Relaxed crystal structures

Ba2Cd2I (P-6m2), relaxed in r2SCAN:
{"group": "P-6m2", "cell": {"a": 4.907, "c": 9.651}, "sites": [["Ba", "2g", 0, 0, 0.2395], ["Cd", "1c", "1/3", "2/3", 0], ["Cd", "1e", "2/3", "1/3", 0], ["I", "1d", "1/3", "2/3", 0.5]]}

BaGaSn (P3m1), relaxed in r2SCAN:
{"group": "P3m1", "cell": {"a": 4.59, "c": 5.26}, "sites": [["Ba", "1a", 0, 0, 0], ["Ga", "1b", "1/3", "2/3", 0.5769], ["Sn", "1c", "2/3", "1/3", 0.4666]]}

BaPdH3 (Pm-3m), relaxed in r2SCAN:
{"group": "Pm-3m", "cell": {"a": 3.973}, "sites": [["Ba", "1a", 0, 0, 0], ["Pd", "1b", 0.5, 0.5, 0.5], ["H", "3c", 0, 0.5, 0.5]]}

BaNiH3 (Pm-3m), relaxed in r2SCAN:
{"group": "Pm-3m", "cell": {"a": 3.833}, "sites": [["Ba", "1a", 0, 0, 0], ["Ni", "1b", 0.5, 0.5, 0.5], ["H", "3c", 0, 0.5, 0.5]]}

Ba3SnN (P4/mmm), relaxed in r2SCAN:
{"group": "P4/mmm", "cell": {"a": 5.494, "c": 5.627}, "sites": [["Ba", "1a", 0, 0, 0], ["Ba", "2e", 0, 0.5, 0.5], ["Sn", "1c", 0.5, 0.5, 0], ["N", "1b", 0, 0, 0.5]]}

Ba3SnO (I4/mcm), relaxed in r2SCAN:
{"group": "I4/mcm", "cell": {"a": 7.729, "c": 10.959}, "sites": [["Ba", "4a", 0, 0, 0.25], ["Ba", "8h", 0.2309, 0.7309, 0], ["Sn", "4b", 0, 0.5, 0.25], ["O", "4c", 0, 0, 0]]}

BaCuZnAs2 (I-4m2), relaxed in r2SCAN:
{"group": "I-4m2", "cell": {"a": 4.115, "c": 12.919}, "sites": [["Ba", "2a", 0, 0, 0], ["Cu", "2c", 0, 0.5, 0.25], ["Zn", "2d", 0, 0.5, 0.75], ["As", "4e", 0, 0, 0.3607]]}

BaCuZnP2 (I-4m2), relaxed in r2SCAN:
{"group": "I-4m2", "cell": {"a": 3.958, "c": 12.876}, "sites": [["Ba", "2a", 0, 0, 0], ["Cu", "2c", 0, 0.5, 0.25], ["Zn", "2d", 0, 0.5, 0.75], ["P", "4e", 0, 0, 0.3564]]}

BaAgZnP2 (I-4m2), relaxed in r2SCAN:
{"group": "I-4m2", "cell": {"a": 4.144, "c": 12.68}, "sites": [["Ba", "2a", 0, 0, 0], ["Ag", "2c", 0, 0.5, 0.25], ["Zn", "2d", 0, 0.5, 0.75], ["P", "4e", 0, 0, 0.3652]]}

BaCuZnAs2 (P4/nmm), relaxed in r2SCAN:
{"group": "P4/nmm", "origin": 2, "cell": {"a": 4.149, "c": 12.801}, "sites": [["Ba", "2c", 0.25, 0.25, 0.2356], ["Cu", "2a", 0.75, 0.25, 0], ["Zn", "2b", 0.75, 0.25, 0.5], ["As", "2c", 0.25, 0.25, 0.9006], ["As", "2c", 0.25, 0.25, 0.6175]]}

BaCuZnAs2 (Cccm), relaxed in r2SCAN:
{"group": "Cccm", "cell": {"a": 12.769, "b": 5.828, "c": 5.88}, "sites": [["Ba", "4f", 0.25, 0.75, 0], ["Cu", "4a", 0, 0, 0.25], ["Zn", "4b", 0, 0.5, 0.25], ["As", "8l", 0.1103, 0.2428, 0]]}
